Relaxed structures: F-43m CdTe(110) on Pnma MoO3(100)

3 cells of CdTe(110) on 6 of MoO3(100), with [1-1-2] along [001]; the film is strained by −2.2% and −2.4% in the plane and +2.4% along its normal. The learned potential PET-MAD placed the film on the substrate, for up to three pairs of terminations. DFT then relaxed up to 6 Å on each side of the interface, with the rest of the substrate held and the rest of the film rigid, and the same atoms of each slab alone.

The strained slab of F-43m CdTe(110) alone (30 Cd and 30 Te atoms), relaxed in r2SCAN+rVV10:
60
Lattice="0 7.8029 0 -11.0606 0 0 0 0 35.84" pbc="T T F"
Te -10.06 1.187 7.062
Te -2.689 3.789 7.062
Te -6.376 6.387 7.062
Cd -1.619 1.386 7.897
Cd -5.309 3.983 7.898
Cd -8.996 6.585 7.896
Cd -9.324 2.23 9.556
Cd -1.951 4.831 9.556
Cd -5.637 7.429 9.555
Te -6.513 2.3 9.716
Te -10.199 4.902 9.715
Te -2.825 7.504 9.714
Cd -1.895 0.999 12.012
Te -10.157 1.054 12.012
Cd -5.582 3.6 12.012
Te -2.783 3.655 12.012
Cd -9.269 6.201 12.012
Te -6.47 6.256 12.012
Cd -9.269 2.3 14.376
Te -6.47 2.355 14.376
Cd -1.895 4.901 14.376
Te -10.157 4.956 14.376
Cd -5.582 7.502 14.376
Te -2.783 7.556 14.376
Cd -1.895 0.999 16.739
Te -10.157 1.054 16.739
Cd -5.582 3.6 16.739
Te -2.783 3.655 16.739
Cd -9.269 6.201 16.739
Te -6.47 6.256 16.739
Cd -9.269 2.3 19.102
Te -6.47 2.355 19.102
Cd -1.895 4.901 19.102
Te -10.157 4.956 19.102
Cd -5.582 7.502 19.102
Te -2.783 7.556 19.102
Cd -1.895 0.999 21.466
Te -10.157 1.054 21.466
Cd -5.582 3.6 21.466
Te -2.783 3.655 21.466
Cd -9.269 6.201 21.466
Te -6.47 6.256 21.466
Cd -9.269 2.3 23.829
Te -6.47 2.355 23.829
Cd -1.895 4.901 23.829
Te -10.157 4.956 23.829
Cd -5.582 7.502 23.829
Te -2.783 7.556 23.829
Te -10.198 1.003 26.124
Te -2.824 3.604 26.124
Te -6.511 6.205 26.124
Cd -1.949 0.932 26.283
Cd -5.636 3.533 26.283
Cd -9.323 6.134 26.283
Cd -5.306 0.085 27.943
Cd -8.993 2.686 27.943
Cd -1.619 5.287 27.943
Te -6.372 2.49 28.778
Te -10.059 5.091 28.778
Te -2.685 7.692 28.778
